Relaxed structures from a DFT study of P substituting for Si at the (114)[1-10] symmetric tilt grain boundary in C11b WSi2

They can include metastable forms and reference structures, such as a clean host or a free molecule. Learned potentials proposed many of the starting structures, and made any amorphous part.

A periodic cell (PSi95W48), relaxed in r2SCAN with the first 24 atoms held:
144
Lattice="6.8128 -5.9878 0 6.8128 5.9878 0 0 0 24.0096" pbc="T T T"
Si 7.663 -3.423 0.211
Si 5.392 2.565 0.211
Si 9.934 2.565 0.211
W 2.41 -1.005 0.593
W 6.952 -1.005 0.593
W 11.494 -1.005 0.593
Si 2.732 1.498 1.086
Si 7.274 1.498 1.086
Si 11.815 1.498 1.086
Si 4.811 -1.777 1.706
Si 9.353 -1.777 1.706
Si 7.082 4.211 1.706
Si 1.899 0.114 22.129
Si 6.441 0.114 22.129
Si 10.982 0.114 22.129
Si 6.487 -2.533 22.416
Si 4.215 3.455 22.416
Si 8.757 3.455 22.416
W 6.388 -5.093 22.952
W 4.117 0.895 22.952
W 8.659 0.895 22.952
Si 4.546 -1.522 23.356
Si 9.088 -1.522 23.356
Si 6.817 4.466 23.356
W 7.207 -5.239 2.118
W 4.935 0.749 2.118
W 9.477 0.749 2.117
Si 7.107 -2.682 2.596
Si 4.836 3.305 2.595
Si 9.378 3.306 2.595
Si 2.621 -0.098 3.076
Si 7.163 -0.098 3.076
Si 11.705 -0.098 3.075
W 4.873 -3.522 3.572
W 9.415 -3.522 3.574
W 7.143 2.465 3.572
Si 4.887 -0.938 4.102
Si 9.429 -0.937 4.101
Si 7.158 5.05 4.102
Si 9.42 1.615 4.548
Si 7.149 -4.374 4.551
Si 4.878 1.613 4.55
W 2.618 -1.805 5.065
W 7.159 -1.807 5.068
W 4.889 4.181 5.066
Si 2.614 0.755 5.566
Si 7.155 0.756 5.565
Si 11.698 0.757 5.564
Si 4.886 -2.659 6.043
Si 9.428 -2.66 6.039
Si 7.157 3.328 6.042
W 0.349 -0.083 6.535
W 4.885 -0.084 6.536
W 9.429 -0.079 6.528
Si 7.16 -3.505 7.065
Si 4.886 2.486 7.062
Si 9.429 2.488 7.059
Si 2.614 -0.925 7.542
Si 7.152 -0.925 7.546
Si 11.701 -0.923 7.539
W 7.159 1.624 8.034
W 11.705 1.625 8.033
W 2.62 1.635 8.062
Si 4.871 -1.774 8.519
Si 9.413 -1.748 8.483
Si 7.145 4.215 8.516
Si 7.169 -5.233 8.979
Si 4.913 0.755 8.979
Si 9.449 0.763 8.978
W 7.145 -2.656 9.516
W 4.829 3.333 9.499
W 9.39 3.335 9.495
Si 2.646 -0.146 10.111
Si 7.188 -0.121 10.142
Si 11.737 -0.121 10.134
Si 4.867 -3.457 10.414
P 9.427 -3.423 10.42
Si 7.136 2.527 10.418
W 4.963 -0.905 10.943
W 9.52 -0.937 10.923
W 7.245 5.08 10.938
Si 6.774 -4.495 11.372
Si 4.545 1.517 11.355
Si 9.061 1.486 11.354
Si 3.674 -2.57 12.212
Si 8.196 -2.567 12.204
Si 5.962 3.425 12.222
W 2.126 1.015 12.581
W 6.653 1.012 12.612
W 11.189 1.009 12.605
Si 1.81 -1.49 13.094
Si 6.341 -1.488 13.097
Si 10.892 -1.497 13.088
Si 6.523 -4.212 13.72
Si 4.266 1.784 13.703
Si 8.804 1.781 13.709
W 4.144 -0.745 14.114
W 8.69 -0.75 14.115
W 6.416 5.24 14.117
Si 4.237 -3.302 14.601
Si 8.784 -3.303 14.593
Si 6.512 2.683 14.603
Si 1.915 0.102 15.075
Si 6.461 0.099 15.083
Si 10.999 0.098 15.081
W 6.477 -2.465 15.574
W 4.205 3.524 15.57
W 8.747 3.527 15.573
Si 6.464 -5.052 16.108
Si 4.192 0.938 16.104
Si 8.736 0.938 16.105
Si 4.202 -1.613 16.553
Si 8.745 -1.614 16.551
Si 6.473 4.374 16.553
W 8.734 -4.182 17.061
W 6.463 1.805 17.067
W 11.005 1.805 17.066
Si 1.926 -0.757 17.568
Si 6.468 -0.758 17.569
Si 11.009 -0.758 17.569
Si 6.467 -3.332 18.047
Si 4.196 2.656 18.046
Si 8.738 2.656 18.047
W 4.195 0.082 18.534
W 8.737 0.081 18.535
W 13.279 0.082 18.536
Si 4.195 -2.491 19.064
Si 8.737 -2.491 19.063
Si 6.466 3.497 19.064
Si 1.928 0.922 19.546
Si 6.47 0.921 19.547
Si 11.011 0.922 19.547
W 1.923 -1.629 20.032
W 6.465 -1.63 20.032
W 11.006 -1.63 20.032
Si 6.48 -4.224 20.522
Si 4.209 1.764 20.522
Si 8.751 1.764 20.522
Si 4.178 -0.768 20.982
Si 8.72 -0.768 20.982
Si 6.449 5.22 20.983
W 4.232 -3.347 21.502
W 8.774 -3.347 21.502
W 6.503 2.641 21.502

A slab (PSi95W48), relaxed in r2SCAN with the first 24 atoms held:
144
Lattice="6.8128 -5.9878 0 6.8128 5.9878 0 0 0 37.21" pbc="T T F"
Si 1.984 0.124 16.901
Si 6.526 0.124 16.901
Si 11.068 0.124 16.901
Si 6.538 -2.527 17.208
Si 4.267 3.461 17.208
Si 8.809 3.461 17.208
W 6.48 -5.102 17.763
W 4.209 0.886 17.763
W 8.751 0.886 17.763
Si 4.564 -1.54 18.155
Si 9.106 -1.54 18.155
Si 6.835 4.448 18.155
Si 7.688 -3.392 19.041
Si 5.416 2.596 19.041
Si 9.958 2.596 19.041
W 2.389 -0.975 19.374
W 6.931 -0.975 19.374
W 11.473 -0.975 19.374
Si 2.749 1.519 19.88
Si 7.291 1.519 19.88
Si 11.833 1.519 19.88
Si 4.812 -1.76 20.519
Si 9.355 -1.76 20.519
Si 7.083 4.228 20.519
Si 4.265 0.483 6.501
Si 8.835 0.481 6.501
P 6.549 -5.512 6.622
W 1.987 0.804 7.526
W 6.55 0.817 7.517
W 11.111 0.804 7.527
Si 2.053 -1.682 7.927
Si 11.012 -1.681 7.925
Si 6.532 -1.641 7.915
Si 6.545 -3.937 8.23
Si 4.27 1.955 8.287
Si 8.82 1.954 8.287
W 4.276 -0.763 8.933
W 8.802 -0.763 8.933
W 6.54 5.214 8.888
Si 4.274 -3.31 9.298
Si 8.809 -3.31 9.298
Si 6.542 2.678 9.293
Si 1.996 0.067 9.883
Si 6.54 0.076 9.89
Si 11.084 0.067 9.882
W 6.541 -2.483 10.423
W 4.276 3.506 10.415
W 8.807 3.505 10.416
Si 6.541 -5.048 10.826
Si 4.27 0.946 10.838
Si 8.812 0.946 10.838
Si 4.269 -1.637 11.354
Si 8.812 -1.637 11.354
Si 6.54 4.344 11.357
W 8.809 -4.192 11.859
W 6.541 1.798 11.866
W 11.086 1.796 11.859
Si 1.999 -0.769 12.361
Si 6.541 -0.768 12.361
Si 11.083 -0.768 12.36
Si 6.541 -3.347 12.845
Si 4.269 2.64 12.847
Si 8.814 2.641 12.847
W 4.268 0.08 13.335
W 8.813 0.08 13.335
W 13.353 0.08 13.33
Si 4.269 -2.494 13.858
Si 8.81 -2.494 13.858
Si 6.54 3.494 13.858
Si 2 0.923 14.329
Si 6.542 0.925 14.33
Si 11.084 0.923 14.329
W 1.998 -1.629 14.84
W 6.54 -1.629 14.839
W 11.081 -1.629 14.84
Si 6.549 -4.224 15.323
Si 4.278 1.764 15.324
Si 8.819 1.764 15.324
Si 4.258 -0.766 15.774
Si 8.799 -0.766 15.774
Si 6.529 5.221 15.773
W 4.296 -3.345 16.297
W 8.837 -3.345 16.298
W 6.566 2.643 16.299
W 7.211 -5.22 20.923
W 4.94 0.768 20.923
W 9.482 0.768 20.923
Si 7.104 -2.661 21.407
Si 4.833 3.327 21.407
Si 9.375 3.327 21.407
Si 2.624 -0.078 21.88
Si 7.166 -0.077 21.88
Si 11.708 -0.077 21.88
W 4.871 -3.505 22.367
W 9.413 -3.505 22.367
W 7.142 2.483 22.367
Si 4.888 -0.915 22.922
Si 9.43 -0.915 22.922
Si 7.159 5.073 22.922
Si 7.147 -4.355 23.365
Si 4.876 1.633 23.365
Si 9.418 1.633 23.365
W 2.619 -1.788 23.859
W 7.161 -1.788 23.859
W 4.891 4.2 23.859
Si 2.612 0.771 24.374
Si 7.153 0.771 24.374
Si 11.695 0.771 24.374
Si 4.887 -2.641 24.848
Si 9.429 -2.641 24.848
Si 7.158 3.347 24.848
W 0.344 -0.067 25.352
W 4.885 -0.067 25.352
W 9.427 -0.067 25.352
Si 7.157 -3.502 25.862
Si 4.886 2.486 25.862
Si 9.428 2.486 25.863
Si 2.614 -0.918 26.382
Si 7.156 -0.918 26.382
Si 11.698 -0.918 26.382
W 2.617 1.642 26.795
W 7.159 1.642 26.795
W 11.7 1.642 26.795
Si 4.886 -1.794 27.327
Si 9.428 -1.794 27.327
Si 7.157 4.194 27.327
Si 7.157 -5.173 27.925
Si 4.886 0.815 27.925
Si 9.428 0.815 27.925
W 7.157 -2.631 28.287
W 4.886 3.356 28.287
W 9.428 3.357 28.288
Si 2.617 0.111 28.946
Si 7.159 0.11 28.945
Si 11.701 0.11 28.946
Si 4.884 -3.529 29.288
Si 9.425 -3.529 29.288
Si 7.154 2.459 29.288
W 4.891 -1.058 29.691
W 9.433 -1.058 29.691
W 7.162 4.929 29.691
Si 2.621 -1.387 30.715
Si 7.163 -1.387 30.715
Si 11.705 -1.387 30.715

A slab (PSi95W48), relaxed in r2SCAN with the first 24 atoms held:
144
Lattice="6.8128 -5.9878 0 6.8128 5.9878 0 0 0 37.21" pbc="T T F"
Si 1.984 0.124 16.901
Si 6.526 0.124 16.901
Si 11.068 0.124 16.901
Si 6.538 -2.527 17.208
Si 4.267 3.461 17.208
Si 8.809 3.461 17.208
W 6.48 -5.102 17.763
W 4.209 0.886 17.763
W 8.751 0.886 17.763
Si 4.564 -1.54 18.155
Si 9.106 -1.54 18.155
Si 6.835 4.448 18.155
Si 7.688 -3.392 19.041
Si 5.416 2.596 19.041
Si 9.958 2.596 19.041
W 2.389 -0.975 19.374
W 6.931 -0.975 19.374
W 11.473 -0.975 19.374
Si 2.749 1.519 19.88
Si 7.291 1.519 19.88
Si 11.833 1.519 19.88
Si 4.812 -1.76 20.519
Si 9.355 -1.76 20.519
Si 7.083 4.228 20.519
Si 6.547 -5.461 6.49
Si 4.27 0.473 6.495
Si 8.822 0.47 6.496
W 2.005 0.805 7.52
W 6.545 0.79 7.548
W 11.087 0.806 7.52
Si 2.004 -1.653 7.917
Si 11.069 -1.653 7.916
P 6.543 -1.673 7.974
Si 4.275 1.99 8.245
Si 8.812 1.99 8.245
Si 6.542 -4.057 8.325
W 4.322 -0.788 8.914
W 8.76 -0.788 8.914
W 6.54 5.227 8.934
Si 4.251 -3.329 9.304
Si 8.831 -3.33 9.304
Si 6.541 2.676 9.297
Si 2.003 0.066 9.885
Si 6.541 0.102 9.922
Si 11.079 0.066 9.885
W 6.541 -2.472 10.395
W 4.267 3.506 10.411
W 8.814 3.506 10.412
Si 6.541 -5.046 10.841
Si 4.269 0.944 10.832
Si 8.813 0.945 10.832
Si 4.271 -1.641 11.351
Si 8.81 -1.641 11.351
Si 6.54 4.352 11.351
W 8.813 -4.19 11.862
W 6.541 1.803 11.868
W 11.083 1.798 11.862
Si 1.999 -0.77 12.361
Si 6.541 -0.768 12.366
Si 11.082 -0.77 12.361
Si 4.271 2.643 12.844
Si 8.812 2.643 12.845
Si 6.541 -3.351 12.851
W 4.27 0.079 13.33
W 8.811 0.079 13.331
W 13.353 0.08 13.335
Si 4.268 -2.494 13.858
Si 8.811 -2.494 13.858
Si 6.539 3.496 13.861
Si 2.001 0.923 14.331
Si 6.542 0.925 14.331
Si 11.083 0.923 14.331
W 1.998 -1.629 14.84
W 6.54 -1.628 14.839
W 11.081 -1.629 14.84
Si 6.549 -4.224 15.324
Si 4.277 1.764 15.323
Si 8.82 1.764 15.323
Si 4.257 -0.766 15.773
Si 8.8 -0.766 15.773
Si 6.529 5.222 15.774
W 4.295 -3.345 16.298
W 8.837 -3.345 16.298
W 6.566 2.643 16.298
W 7.211 -5.22 20.923
W 4.94 0.768 20.923
W 9.482 0.768 20.923
Si 7.104 -2.661 21.407
Si 4.833 3.327 21.407
Si 9.375 3.327 21.407
Si 2.624 -0.077 21.88
Si 7.166 -0.077 21.88
Si 11.708 -0.077 21.88
W 4.871 -3.505 22.367
W 9.413 -3.505 22.367
W 7.142 2.483 22.367
Si 4.888 -0.915 22.922
Si 9.43 -0.915 22.922
Si 7.159 5.073 22.922
Si 7.147 -4.355 23.365
Si 4.876 1.633 23.365
Si 9.418 1.633 23.365
W 2.62 -1.788 23.859
W 7.162 -1.788 23.859
W 4.891 4.2 23.859
Si 2.612 0.771 24.374
Si 7.154 0.771 24.374
Si 11.696 0.771 24.374
Si 4.887 -2.641 24.848
Si 9.429 -2.641 24.848
Si 7.158 3.347 24.848
W 0.344 -0.067 25.352
W 4.886 -0.067 25.352
W 9.428 -0.067 25.352
Si 7.157 -3.502 25.863
Si 4.886 2.486 25.863
Si 9.428 2.486 25.863
Si 2.615 -0.918 26.382
Si 7.157 -0.918 26.382
Si 11.698 -0.918 26.382
W 2.617 1.642 26.795
W 7.159 1.642 26.795
W 11.7 1.642 26.795
Si 4.887 -1.793 27.327
Si 9.428 -1.793 27.327
Si 7.158 4.194 27.327
Si 7.157 -5.173 27.925
Si 4.886 0.815 27.925
Si 9.428 0.815 27.925
W 7.157 -2.631 28.287
W 4.886 3.357 28.288
W 9.428 3.357 28.288
Si 2.617 0.11 28.946
Si 7.159 0.11 28.946
Si 11.701 0.11 28.946
Si 4.885 -3.529 29.288
Si 9.427 -3.529 29.288
Si 7.156 2.459 29.288
W 4.891 -1.058 29.691
W 9.433 -1.058 29.691
W 7.162 4.93 29.691
Si 2.62 -1.387 30.715
Si 7.162 -1.387 30.715
Si 11.704 -1.387 30.715

A slab (PSi95W48), relaxed in r2SCAN with the first 24 atoms held:
144
Lattice="6.8128 -5.9878 0 6.8128 5.9878 0 0 0 37.21" pbc="T T F"
Si 1.984 0.124 16.901
Si 6.526 0.124 16.901
Si 11.068 0.124 16.901
Si 6.538 -2.527 17.208
Si 4.267 3.461 17.208
Si 8.809 3.461 17.208
W 6.48 -5.102 17.763
W 4.209 0.886 17.763
W 8.751 0.886 17.763
Si 4.564 -1.54 18.155
Si 9.106 -1.54 18.155
Si 6.835 4.448 18.155
Si 7.688 -3.392 19.041
Si 5.416 2.596 19.041
Si 9.958 2.596 19.041
W 2.389 -0.975 19.374
W 6.931 -0.975 19.374
W 11.473 -0.975 19.374
Si 2.749 1.519 19.88
Si 7.291 1.519 19.88
Si 11.833 1.519 19.88
Si 4.812 -1.76 20.519
Si 9.355 -1.76 20.519
Si 7.083 4.228 20.519
Si 6.554 -5.511 6.497
Si 4.283 0.476 6.497
Si 8.825 0.476 6.497
W 2.011 0.801 7.522
W 6.553 0.801 7.522
W 11.095 0.801 7.522
Si 1.989 -1.67 7.926
Si 6.531 -1.67 7.926
Si 11.073 -1.67 7.926
Si 6.547 -4.018 8.268
Si 4.276 1.97 8.268
Si 8.818 1.97 8.268
W 4.268 -0.77 8.922
W 8.81 -0.77 8.922
W 6.54 5.218 8.922
Si 4.272 -3.314 9.294
Si 8.814 -3.314 9.294
Si 6.543 2.674 9.294
Si 1.999 0.069 9.887
Si 6.541 0.069 9.887
Si 11.083 0.069 9.887
W 6.542 -2.485 10.414
W 4.271 3.503 10.414
W 8.813 3.503 10.414
Si 6.541 -5.044 10.833
Si 4.27 0.944 10.833
Si 8.812 0.944 10.833
Si 4.27 -1.641 11.351
Si 8.812 -1.641 11.351
Si 6.541 4.347 11.351
W 8.813 -4.191 11.864
W 6.542 1.796 11.864
W 11.084 1.796 11.864
Si 1.999 -0.769 12.36
Si 6.541 -0.769 12.36
Si 11.083 -0.769 12.36
Si 6.542 -3.347 12.845
Si 4.271 2.641 12.845
Si 8.813 2.641 12.845
W 4.27 0.079 13.333
W 8.812 0.079 13.333
W 13.354 0.079 13.333
Si 4.269 -2.494 13.857
Si 8.811 -2.494 13.857
Si 6.54 3.494 13.857
Si 2 0.923 14.329
Si 6.542 0.923 14.329
Si 11.084 0.923 14.329
W 1.998 -1.629 14.841
W 6.54 -1.629 14.84
W 11.082 -1.629 14.841
Si 6.549 -4.224 15.323
Si 4.278 1.764 15.323
Si 8.82 1.764 15.323
Si 4.258 -0.766 15.773
Si 8.8 -0.766 15.773
Si 6.529 5.222 15.773
W 4.295 -3.345 16.298
W 8.837 -3.345 16.298
W 6.566 2.643 16.298
W 7.21 -5.22 20.924
W 4.939 0.768 20.924
W 9.481 0.768 20.924
Si 7.104 -2.662 21.404
Si 4.833 3.328 21.408
Si 9.375 3.328 21.408
Si 2.623 -0.077 21.88
Si 7.166 -0.078 21.879
Si 11.708 -0.077 21.88
W 4.871 -3.504 22.368
W 9.413 -3.504 22.368
W 7.142 2.484 22.37
Si 4.888 -0.914 22.921
Si 9.43 -0.914 22.921
Si 7.159 5.074 22.923
Si 7.147 -4.354 23.364
Si 4.876 1.634 23.364
Si 9.418 1.634 23.364
W 2.619 -1.786 23.861
W 7.161 -1.788 23.86
W 4.891 4.202 23.861
Si 2.611 0.773 24.375
Si 7.154 0.773 24.376
Si 11.696 0.773 24.375
Si 4.885 -2.64 24.848
Si 9.43 -2.64 24.848
Si 7.157 3.343 24.854
W 0.344 -0.068 25.355
W 4.888 -0.064 25.355
W 9.426 -0.064 25.355
Si 7.157 -3.507 25.86
Si 4.889 2.489 25.86
Si 9.425 2.489 25.86
Si 2.617 -0.915 26.382
Si 7.157 -0.938 26.358
Si 11.696 -0.914 26.382
W 2.616 1.646 26.792
W 7.158 1.632 26.801
W 11.701 1.647 26.792
Si 4.895 -1.788 27.334
Si 9.421 -1.788 27.334
Si 7.158 4.207 27.325
Si 7.157 -5.168 27.936
Si 4.853 0.824 27.899
Si 9.461 0.824 27.899
W 7.158 -2.644 28.291
W 4.892 3.358 28.283
W 9.424 3.358 28.283
Si 11.71 0.127 28.95
Si 2.606 0.128 28.95
P 7.158 0.217 29.111
Si 4.857 -3.505 29.297
Si 9.462 -3.504 29.298
Si 7.16 2.485 29.255
W 4.926 -1.01 29.677
W 9.392 -1.01 29.678
W 7.159 4.933 29.703
Si 2.645 -1.387 30.703
Si 7.159 -1.436 30.721
Si 11.674 -1.386 30.704
